Relaxed structures: P63/mmc Sr(0001) on C2/c Pd5B2(100)

7 cells of Sr(0001) on 4 of Pd5B2(100), with [1-540] along [001]; the film is strained by +1.3% and −3.2% in the plane and +0.2% along its normal. The learned potential PET-MAD placed the film on the substrate, for up to three pairs of terminations. DFT then relaxed up to 6 Å on each side of the interface, with the rest of the substrate held and the rest of the film rigid, and the same atoms of each slab alone.

The interface (B32Pd80Sr28), relaxed in r2SCAN+rVV10:
140
Lattice="0 10.9538 0 -9.9254 -5.4769 0 0 0 38.4" pbc="T T F"
Pd -6.902 -3.732 7.223
Pd -7.99 -0.993 7.222
Pd -3.028 -0.993 7.222
Pd -6.902 1.745 7.223
Pd -1.939 1.745 7.223
Pd -7.99 4.484 7.222
Pd -3.028 4.484 7.222
Pd -1.939 7.222 7.223
B -8.723 -4.588 7.684
B -6.17 -1.85 7.681
B -8.723 0.889 7.684
B -3.76 0.889 7.684
B -6.17 3.627 7.681
B -1.208 3.627 7.681
B -3.76 6.366 7.684
B -1.208 9.104 7.681
Pd -9.514 -2.888 8.507
Pd -5.378 -0.15 8.509
Pd -0.416 -0.15 8.509
Pd -9.514 2.589 8.507
Pd -4.551 2.589 8.507
Pd -5.378 5.327 8.509
Pd -0.416 5.326 8.509
Pd -4.551 8.066 8.507
Pd -7.039 -2.108 9.667
Pd -7.854 0.63 9.667
Pd -2.891 0.629 9.667
Pd -7.039 3.368 9.667
Pd -2.077 3.368 9.667
Pd -7.854 6.106 9.667
Pd -2.891 6.106 9.667
Pd -2.077 8.845 9.667
B -8.454 -3.276 10.952
B -6.439 -0.538 10.95
B -1.476 -0.538 10.95
B -8.454 2.201 10.952
B -3.491 2.201 10.952
B -6.439 4.939 10.95
B -1.476 4.939 10.95
B -3.491 7.677 10.952
Pd -9.458 -1.371 11.061
Pd -4.495 -1.371 11.061
Pd -5.433 1.368 11.061
Pd -0.471 1.368 11.061
Pd -9.458 4.106 11.061
Pd -4.495 4.106 11.061
Pd -5.433 6.844 11.061
Pd -0.471 6.845 11.061
Pd -7.097 -2.166 12.332
Pd -7.791 0.573 12.332
Pd -2.829 0.573 12.332
Pd -7.097 3.311 12.332
Pd -2.134 3.311 12.332
Pd -7.791 6.05 12.332
Pd -2.829 6.05 12.332
Pd -2.134 8.788 12.332
Pd -9.478 -2.931 13.486
Pd -5.413 -0.198 13.477
Pd -0.448 -0.195 13.47
Pd -9.486 2.524 13.474
Pd -4.524 2.536 13.493
Pd -5.408 5.271 13.487
Pd -0.445 5.267 13.514
Pd -4.519 8.008 13.464
B -3.503 -1.067 13.787
B -8.467 -1.05 13.813
B -6.429 1.677 13.837
B -1.46 1.69 13.822
B -8.468 4.412 13.8
B -3.508 4.424 13.825
B -6.42 7.163 13.821
B -1.452 7.152 13.845
Pd -7.145 -2.211 15.034
Pd -7.782 0.516 15.047
Pd -2.844 0.536 15.005
Pd -7.133 3.261 15.039
Pd -2.149 3.29 15.028
Pd -7.776 5.998 15.03
Pd -2.184 8.731 15.03
Pd -2.796 5.994 15.06
Pd -4.685 -1.332 15.893
Pd -0.351 1.402 15.905
Pd -9.623 4.128 15.88
Pd -4.653 4.134 15.945
Pd -5.272 6.886 15.905
Pd -9.625 -1.324 16.012
Pd -5.327 1.385 15.958
Pd -0.316 6.868 15.966
B -8.908 5.708 17.146
B -6 -2.478 17.195
B -3.962 0.212 17.187
B -3.99 5.714 17.248
B -5.939 2.945 17.293
B -1.002 2.968 17.291
B -0.957 8.454 17.258
Pd -7.976 -3.318 17.408
Pd -2.01 -0.609 17.387
B -8.975 0.191 17.388
Pd -2.972 2.147 17.352
Pd -7.886 2.081 17.466
Pd -6.978 4.867 17.459
Pd -2.903 7.569 17.507
Pd -7.001 -0.615 17.58
Pd -2.041 4.86 17.583
Pd -4.432 -1.446 18.534
Pd -9.424 4.114 18.538
Pd -5.513 6.88 18.549
Pd -0.469 1.268 18.569
Pd -4.574 4.108 18.622
Pd -9.548 -1.475 18.713
Pd -5.226 1.33 18.656
Pd -0.418 6.885 18.654
Sr -8.105 -4.04 20.325
Sr -2.528 2.55 20.274
Sr -7.019 3.214 20.254
Sr -1.71 9.603 20.333
Sr -3.488 6.334 20.417
Sr -5.934 -0.77 20.731
Sr -9.625 0.187 21.111
Sr -4.623 3.775 24.002
Sr -8.938 4.483 24.071
Sr -6.061 -3.298 24.175
Sr -3.242 -0.122 24.215
Sr -0.358 2.966 24.168
Sr -7.429 0.663 24.437
Sr -1.848 6.91 24.356
Sr -8.353 -3.903 27.779
Sr -5.517 -0.773 27.779
Sr -9.771 0.009 27.779
Sr -2.682 2.357 27.779
Sr -6.935 3.139 27.779
Sr -4.099 6.269 27.779
Sr -1.264 9.398 27.779
Sr -6.041 -3.213 31.223
Sr -3.205 -0.084 31.223
Sr -7.459 0.699 31.223
Sr -0.37 3.046 31.223
Sr -4.623 3.829 31.223
Sr -8.877 4.611 31.223
Sr -1.788 6.958 31.223

The strained slab of P63/mmc Sr(0001) alone (Sr28), relaxed in r2SCAN+rVV10:
28
Lattice="0 10.9538 0 -9.9254 -5.4769 0 0 0 24" pbc="T T F"
Sr -8.358 -3.919 6.789
Sr -5.515 -0.783 6.794
Sr -9.77 -0.006 6.806
Sr -2.68 2.345 6.79
Sr -6.935 3.123 6.793
Sr -4.108 6.261 6.792
Sr -1.264 9.382 6.792
Sr -6.06 -3.256 10.242
Sr -3.218 -0.129 10.24
Sr -7.472 0.657 10.243
Sr -0.383 3.001 10.244
Sr -4.633 3.785 10.241
Sr -8.888 4.565 10.242
Sr -1.804 6.916 10.243
Sr -8.318 -3.86 13.767
Sr -5.482 -0.731 13.767
Sr -9.736 0.052 13.767
Sr -2.647 2.399 13.767
Sr -6.9 3.181 13.767
Sr -4.064 6.311 13.767
Sr -1.229 9.441 13.767
Sr -6.006 -3.171 17.211
Sr -3.17 -0.041 17.211
Sr -7.424 0.741 17.211
Sr -0.335 3.088 17.211
Sr -4.588 3.871 17.211
Sr -8.842 4.653 17.211
Sr -1.752 7 17.211

The interface (B32Pd80Sr28), relaxed in r2SCAN+rVV10:
140
Lattice="0 10.9538 0 -9.9254 -5.4769 0 0 0 38.4" pbc="T T F"
Pd -7.073 -2.124 7.131
Pd -7.839 0.616 7.13
Pd -2.876 0.616 7.13
Pd -7.073 3.353 7.131
Pd -2.11 3.353 7.131
Pd -7.839 6.093 7.13
Pd -2.876 6.093 7.13
Pd -2.11 8.83 7.131
B -8.412 -3.232 8.358
Pd -9.516 -1.35 8.396
Pd -4.553 -1.35 8.396
B -6.495 -0.494 8.353
B -1.532 -0.494 8.353
Pd -5.391 1.39 8.393
Pd -0.428 1.389 8.393
B -8.412 2.244 8.358
B -3.449 2.244 8.358
Pd -9.516 4.127 8.396
Pd -4.553 4.127 8.396
B -6.495 4.983 8.353
B -1.532 4.983 8.353
Pd -5.391 6.866 8.393
Pd -0.428 6.866 8.393
B -3.449 7.721 8.358
Pd -7.116 -2.142 9.779
Pd -7.781 0.597 9.777
Pd -2.818 0.597 9.777
Pd -7.116 3.335 9.779
Pd -2.153 3.335 9.779
Pd -7.781 6.073 9.777
Pd -2.818 6.073 9.777
Pd -2.153 8.812 9.779
Pd -9.494 -2.911 10.913
Pd -5.398 -0.173 10.912
Pd -0.435 -0.173 10.912
Pd -9.494 2.566 10.913
Pd -4.532 2.566 10.913
Pd -5.398 5.304 10.912
Pd -0.435 5.304 10.912
Pd -4.532 8.043 10.913
B -8.464 -1.036 11.252
B -3.502 -1.036 11.252
B -6.428 1.701 11.251
B -1.465 1.701 11.251
B -8.464 4.441 11.252
B -3.502 4.441 11.252
B -6.428 7.178 11.251
B -1.465 7.178 11.251
Pd -7.089 -2.178 12.447
Pd -7.799 0.561 12.447
Pd -2.836 0.561 12.447
Pd -7.089 3.299 12.447
Pd -2.127 3.299 12.447
Pd -7.799 6.038 12.447
Pd -2.836 6.038 12.447
Pd -2.127 8.776 12.447
Pd -9.571 -1.357 13.399
Pd -4.608 -1.357 13.399
Pd -5.317 1.381 13.399
Pd -0.355 1.381 13.399
Pd -9.571 4.12 13.399
Pd -4.608 4.12 13.399
Pd -5.317 6.858 13.399
Pd -0.355 6.858 13.399
B -6.001 -2.466 14.577
B -8.902 0.246 14.592
B -3.932 0.243 14.607
B -5.973 2.977 14.607
B -1.017 2.988 14.613
B -8.878 5.736 14.581
B -3.913 5.727 14.587
B -0.999 8.452 14.622
Pd -7.871 -3.321 14.939
Pd -7.879 2.128 14.895
Pd -2.923 2.138 14.915
Pd -6.989 4.873 14.932
Pd -1.999 4.889 14.902
Pd -2.909 7.62 14.91
Pd -7.029 -0.585 14.999
Pd -2.036 -0.604 14.959
Pd -9.562 -1.364 16.133
Pd -4.656 -1.384 16.076
Pd -5.292 1.345 16.099
Pd -0.328 1.372 16.056
Pd -9.569 4.072 16.066
Pd -4.598 4.092 16.068
Pd -5.293 6.84 16.058
Pd -0.268 6.806 16.125
Pd -6.976 3.266 17.327
B -1.016 -0.302 17.353
Pd -2.928 0.576 17.449
Pd -2.025 3.332 17.36
B -6.008 5.205 17.366
Pd -7.925 6.049 17.385
Pd -2.935 6.029 17.4
B -3.979 7.895 17.444
Pd -2.031 8.761 17.388
B -8.957 -2.989 17.502
B -5.972 -0.249 17.481
B -8.909 2.442 17.534
B -3.951 2.498 17.483
Pd -7.039 -2.116 17.555
B -0.986 5.219 17.551
Pd -7.898 0.592 17.839
Pd -4.414 -1.433 18.699
Pd -0.499 1.308 18.689
Pd -9.423 4.138 18.715
Pd -4.638 4.151 18.735
Pd -5.538 6.852 18.69
Pd -9.633 -1.443 18.847
Pd -5.283 1.369 18.771
Pd -0.557 6.934 18.782
Sr -2.631 2.611 20.332
Sr -8.13 -3.947 20.397
Sr -7.04 3.293 20.359
Sr -1.801 9.834 20.38
Sr -3.473 6.496 20.492
Sr -6.201 -0.753 20.678
Sr -9.662 0.374 21.221
Sr -4.664 3.885 24.041
Sr -9.004 4.567 24.083
Sr -6.105 -3.207 24.197
Sr -3.321 -0.028 24.219
Sr -0.396 3.059 24.159
Sr -1.892 7.012 24.422
Sr -7.461 0.755 24.484
Sr -8.392 -3.79 27.783
Sr -5.556 -0.66 27.783
Sr -9.81 0.122 27.783
Sr -2.721 2.47 27.783
Sr -6.974 3.252 27.783
Sr -4.138 6.381 27.783
Sr -1.303 9.511 27.783
Sr -6.08 -3.1 31.227
Sr -3.244 0.029 31.227
Sr -7.498 0.812 31.227
Sr -0.409 3.159 31.227
Sr -4.662 3.941 31.227
Sr -8.916 4.724 31.227
Sr -1.827 7.071 31.227

The interface (B32Pd80Sr28), relaxed in r2SCAN+rVV10:
140
Lattice="0 10.9538 0 -9.9254 -5.4769 0 0 0 38.4" pbc="T T F"
Pd -9.565 -2.842 7.106
Pd -5.329 -0.104 7.104
Pd -0.366 -0.104 7.104
Pd -9.565 2.635 7.106
Pd -4.602 2.635 7.106
Pd -5.329 5.373 7.104
Pd -0.366 5.372 7.104
Pd -4.602 8.112 7.106
Pd -7.033 -3.644 8.236
Pd -7.856 -0.906 8.235
Pd -2.893 -0.906 8.235
Pd -7.033 1.833 8.236
Pd -2.071 1.833 8.236
Pd -7.856 4.571 8.235
Pd -2.893 4.571 8.235
Pd -2.071 7.31 8.236
B -8.987 -4.498 8.378
B -5.902 -1.759 8.379
B -8.987 0.979 8.378
B -4.024 0.979 8.378
B -5.902 3.718 8.379
B -0.939 3.718 8.379
B -4.024 6.455 8.378
B -0.939 9.195 8.379
Pd -9.604 -2.978 9.758
Pd -5.28 -0.24 9.756
Pd -9.604 2.498 9.758
Pd -4.641 2.499 9.758
Pd -5.28 5.237 9.756
Pd -0.318 5.237 9.756
Pd -4.641 7.975 9.758
Pd -0.318 10.714 9.756
Pd -7.116 -2.128 10.672
Pd -7.77 0.609 10.672
Pd -2.808 0.609 10.672
Pd -7.116 3.349 10.672
Pd -2.153 3.349 10.672
Pd -7.77 6.086 10.672
Pd -2.808 6.086 10.672
Pd -2.153 8.826 10.672
B -8.455 -3.283 11.899
B -6.435 -0.545 11.905
B -1.472 -0.545 11.905
B -8.455 2.194 11.899
B -3.493 2.194 11.899
B -6.435 4.932 11.905
B -1.472 4.932 11.905
B -3.493 7.671 11.899
Pd -9.466 -1.385 12.154
Pd -4.504 -1.385 12.154
Pd -5.422 1.353 12.154
Pd -0.459 1.353 12.154
Pd -9.466 4.092 12.154
Pd -4.504 4.092 12.154
Pd -5.422 6.83 12.154
Pd -0.459 6.83 12.154
Pd -7.097 -2.166 13.374
Pd -7.791 0.573 13.374
Pd -2.829 0.573 13.374
Pd -7.097 3.311 13.374
Pd -2.134 3.311 13.374
Pd -7.791 6.05 13.374
Pd -2.829 6.05 13.374
Pd -2.134 8.788 13.374
Pd -9.451 -2.942 14.656
Pd -5.432 -0.222 14.684
Pd -0.458 -0.231 14.651
B -1.445 1.684 14.732
Pd -9.454 2.501 14.672
Pd -4.504 2.516 14.676
Pd -5.422 5.251 14.659
Pd -0.463 5.255 14.687
B -6.42 7.17 14.748
Pd -4.485 7.997 14.657
B -3.488 -1.058 14.791
B -8.447 -1.022 14.794
B -6.433 1.677 14.77
B -8.451 4.407 14.771
B -3.493 4.441 14.758
B -1.472 7.16 14.785
Pd -7.058 -2.213 16.037
Pd -2.873 0.533 16.037
Pd -2.096 3.26 16.017
Pd -7.83 5.995 16.032
Pd -7.84 0.544 16.094
Pd -7.016 3.252 16.058
Pd -2.883 6.006 16.074
Pd -2.06 8.73 16.069
Pd -0.388 1.347 17.123
Pd -5.367 6.822 17.14
Pd -4.516 -1.383 17.195
Pd -9.458 4.047 17.158
Pd -4.528 4.055 17.214
Pd -9.481 -1.382 17.252
Pd -5.361 1.333 17.277
Pd -0.411 6.792 17.255
B -6.146 -2.396 17.947
B -1.224 3.077 17.884
B -3.685 0.319 17.974
B -6.191 3.048 18.025
B -8.712 5.796 17.965
B -8.732 0.313 18.149
B -3.834 5.806 18.091
B -1.154 8.509 18.064
Pd -7.923 -3.344 18.514
Pd -1.819 -0.561 18.493
Pd -6.881 4.927 18.545
Pd -3.041 7.682 18.545
Pd -6.903 -0.599 18.559
Pd -2.876 2.089 18.613
Pd -7.985 2.184 18.63
Pd -2.051 4.853 18.553
Sr -4.518 3.671 20.431
Sr -0.193 2.791 20.453
Sr -9.123 4.45 20.487
Sr -5.722 7.285 20.48
Sr -1.238 6.732 20.628
Sr -3.532 -0.475 20.75
Sr -7.303 0.624 21.115
Sr -2.215 4.15 24.208
Sr -6.531 4.862 24.206
Sr -7.885 -2.136 24.27
Sr -0.848 0.225 24.309
Sr -3.667 8.02 24.307
Sr -5.035 1.026 24.491
Sr -9.367 1.798 24.465
Sr -3.112 -0.406 27.897
Sr -7.366 0.376 27.897
Sr -0.277 2.724 27.897
Sr -4.53 3.506 27.897
Sr -8.784 4.288 27.897
Sr -1.695 6.636 27.897
Sr -5.948 7.418 27.897
Sr -7.89 -2.064 31.342
Sr -0.801 0.283 31.342
Sr -5.054 1.066 31.342
Sr -9.308 1.848 31.342
Sr -2.219 4.195 31.342
Sr -6.472 4.978 31.342
Sr -3.636 8.107 31.342
